Relaxed point defects in Y2PtGa (Amm2)

Each is one defect in a periodic cell, named by the atoms that it adds and removes. Nearby atoms may have rearranged, and its site needn't be the most stable one. Unless it was free, the lattice is the bulk crystal's, which may come from another functional.

One interstitial H atom (Ga2HPt2Y4), relaxed in r2SCAN with the lattice free:
9
Lattice="-4.3367 -3.7992 0.0009 8.6734 -0.0001 -0.0002 17.347 5.6975 5.5308" pbc="T T T"
Ga 2.053 -1.908 0.676
Ga 6.409 -1.908 0.676
Y 4.231 -0.007 1.57
Y 8.568 0.003 1.557
H 8.568 1.899 2.637
Y 10.516 1.887 3.859
Y 15.294 1.887 3.859
Pt 21.578 3.563 4.652
Pt 17.242 4.007 4.65
